Relaxed structures: F-43m AlP(110) on F-43m ZnS(110)

1 cell of AlP(110) on 1 of ZnS(110), with [1-10] along [1-10]; the film is strained by −1.7% and −1.7% in the plane and +1.1% along its normal. The learned potential PET-MAD placed the film on the substrate, for up to three pairs of terminations. DFT then relaxed up to 6 Å on each side of the interface, with the rest of the substrate held and the rest of the film rigid, and the same atoms of each slab alone.

The interface (10 Al, 10 P, 10 S and 10 Zn atoms), relaxed in r2SCAN+rVV10:
40
Lattice="3.7975 0 0 0 5.3705 0 0 0 50.4" pbc="T T F"
S 3.796 4.121 6.776
Zn 1.896 3.067 7.341
Zn 0.002 5.366 8.716
S 1.9 1.343 8.818
Zn 1.9 2.696 10.724
S 0.001 4.047 10.675
Zn 0 0 12.595
S 1.899 1.343 12.595
Zn 1.899 2.685 14.493
S 0 4.028 14.493
Zn 0 0 16.392
S 1.899 1.343 16.392
Zn 1.899 2.685 18.291
S 0 4.028 18.291
Zn 3.797 0.006 20.181
S 1.898 1.343 20.19
Zn 1.898 2.698 22.08
S 3.796 4.03 22.069
S 1.896 1.307 23.968
Zn 3.795 5.279 24.041
Al 1.895 2.551 25.916
P 3.794 3.894 25.888
P 1.894 1.183 27.835
Al 3.792 5.18 27.85
Al 1.893 2.5 29.799
P 3.792 3.87 29.808
P 1.894 1.184 31.76
Al 3.791 5.189 31.759
Al 1.892 2.504 33.713
P 3.792 3.869 33.713
P 1.894 1.184 35.667
Al 3.791 5.189 35.666
Al 1.892 2.504 37.619
P 3.792 3.869 37.62
Al 3.794 5.21 39.543
P 1.895 1.212 39.591
P 3.796 3.872 41.494
Al 1.897 2.505 41.604
Al 3.792 0.232 43.037
P 1.894 1.347 43.663

The strained slab of F-43m AlP(110) alone (10 Al and 10 P atoms), relaxed in r2SCAN+rVV10:
20
Lattice="3.7975 0 0 0 5.3705 0 0 0 32" pbc="T T F"
P 3.788 4.03 6.999
Al 1.889 2.9 7.623
Al 3.789 5.175 9.065
P 1.89 1.18 9.18
Al 1.89 2.517 11.137
P 3.789 3.897 11.088
P 1.89 1.182 13.07
Al 3.787 5.187 13.07
Al 1.888 2.502 15.023
P 3.789 3.868 15.024
P 1.89 1.182 16.977
Al 3.787 5.187 16.977
Al 1.888 2.502 18.93
P 3.789 3.868 18.93
P 1.891 1.21 20.901
Al 3.79 5.208 20.853
P 3.792 3.87 22.805
Al 1.894 2.503 22.915
Al 3.788 0.23 24.347
P 1.891 1.345 24.974
